Relaxed crystal structures

Rb2AgVSe4 (Fddd), relaxed in PBE:
{"group": "Fddd", "origin": 2, "cell": {"a": 6.031, "b": 14.164, "c": 24.548}, "sites": [["Rb", "16g", 0.125, 0.125, 0.4443], ["Ag", "8a", 0.125, 0.125, 0.125], ["V", "8b", 0.125, 0.125, 0.625], ["Se", "32h", 0.0831, 0.2771, 0.9309]]}

Tl3VSe4 (I-43m), relaxed in PBE:
{"group": "I-43m", "cell": {"a": 7.908}, "sites": [["Tl", "6b", 0, 0.5, 0.5], ["V", "2a", 0, 0, 0], ["Se", "8c", 0.1676, 0.1676, 0.1676]]}

RbTl2VS4 (I-42m), relaxed in PBE:
{"group": "I-42m", "cell": {"a": 7.642, "c": 8.138}, "sites": [["Rb", "2b", 0, 0, 0.5], ["Tl", "4c", 0, 0.5, 0], ["V", "2a", 0, 0, 0], ["S", "8i", 0.1674, 0.1674, 0.1471]]}

CsTl2VS4 (I-42m), relaxed in PBE:
{"group": "I-42m", "cell": {"a": 7.684, "c": 8.494}, "sites": [["Cs", "2b", 0, 0, 0.5], ["Tl", "4c", 0, 0.5, 0], ["V", "2a", 0, 0, 0], ["S", "8i", 0.1665, 0.1665, 0.1408]]}

Cs2TlVS4 (I-42m), relaxed in PBE:
{"group": "I-42m", "cell": {"a": 8.427, "c": 7.662}, "sites": [["Tl", "2b", 0, 0, 0.5], ["Cs", "4c", 0, 0.5, 0], ["V", "2a", 0, 0, 0], ["S", "8i", 0.1451, 0.1451, 0.1713]]}

CsIn2VS4 (I-42m), relaxed in PBE:
{"group": "I-42m", "cell": {"a": 7.546, "c": 8.448}, "sites": [["Cs", "2b", 0, 0, 0.5], ["In", "4c", 0, 0.5, 0], ["V", "2a", 0, 0, 0], ["S", "8i", 0.1723, 0.1723, 0.1364]]}
